Relaxed crystal structures

SrMgV(PO4)2 (P-1), relaxed in r2SCAN+U:
{"group": "P-1", "cell": {"a": 5.507, "b": 6.86, "c": 9.313, "alpha": 111.23, "beta": 101.26, "gamma": 97.73}, "sites": [["Sr", "2i", 0.2586, 0.2999, 0.053], ["Mg", "2i", 0.0037, 0.1062, 0.3403], ["V", "2i", 0.3591, 0.6426, 0.4393], ["P", "2i", 0.1556, 0.4753, 0.6992], ["P", "2i", 0.3849, 0.9236, 0.237], ["O", "2i", 0.0023, 0.2491, 0.5731], ["O", "2i", 0.0394, 0.3778, 0.3007], ["O", "2i", 0.1644, 0.9527, 0.1206], ["O", "2i", 0.2532, 0.4891, 0.8663], ["O", "2i", 0.3326, 0.6955, 0.2299], ["O", "2i", 0.3548, 0.0237, 0.7946], ["O", "2i", 0.3691, 0.0845, 0.4011], ["O", "2i", 0.3792, 0.5518, 0.6394]]}

CeCdV2O8 (I-4m2), relaxed in r2SCAN+U:
{"group": "I-4m2", "cell": {"a": 7.122, "c": 6.387}, "sites": [["Ce", "2a", 0, 0, 0], ["Cd", "2c", 0, 0.5, 0.25], ["V", "2b", 0, 0, 0.5], ["V", "2d", 0, 0.5, 0.75], ["O", "8i", 0.1824, 0, 0.6749], ["O", "8i", 0.3103, 0, 0.0868]]}

RbCrV2O7 (P21/c), relaxed in r2SCAN+U:
{"group": "P2_1/c", "cell": {"a": 8.079, "b": 10.101, "c": 8.748, "beta": 108.74}, "sites": [["Rb", "4e", 0.1757, 0.3156, 0.0548], ["Cr", "4e", 0.2389, 0.5998, 0.7641], ["V", "4e", 0.1355, 0.588, 0.335], ["V", "4e", 0.4386, 0.6284, 0.1961], ["O", "4e", 0.0974, 0.7406, 0.2511], ["O", "4e", 0.3258, 0.6075, 0.9996], ["O", "4e", 0.6465, 0.5748, 0.2375], ["O", "4e", 0.1499, 0.5912, 0.5294], ["O", "4e", 0.9674, 0.4945, 0.221], ["O", "4e", 0.3313, 0.5282, 0.3066], ["O", "4e", 0.4407, 0.7883, 0.2568]]}

FeV3(PO4)6 (R3), relaxed in r2SCAN+U:
{"group": "R3", "cell": {"a": 8.319, "c": 21.495}, "sites": [["Fe", "3a", 0, 0, 0.0007], ["V", "3a", 0, 0, 0.2222], ["V", "3a", 0, 0, 0.4995], ["V", "3a", 0, 0, 0.7186], ["P", "9b", 0.0499, 0.3868, 0.7762], ["P", "9b", 0.0594, 0.6726, 0.2771], ["O", "9b", -0.0186, 0.8115, 0.5503], ["O", "9b", 0.0638, 0.209, 0.7649], ["O", "9b", 0.07, 0.2199, 0.0554], ["O", "9b", 0.0043, 0.8246, 0.2707], ["O", "9b", 0.1419, 0.4927, 0.1194], ["O", "9b", 0.1828, 0.7419, 0.6169], ["O", "9b", 0.1561, 0.4745, 0.8365], ["O", "9b", 0.1937, 0.7334, 0.3327]]}
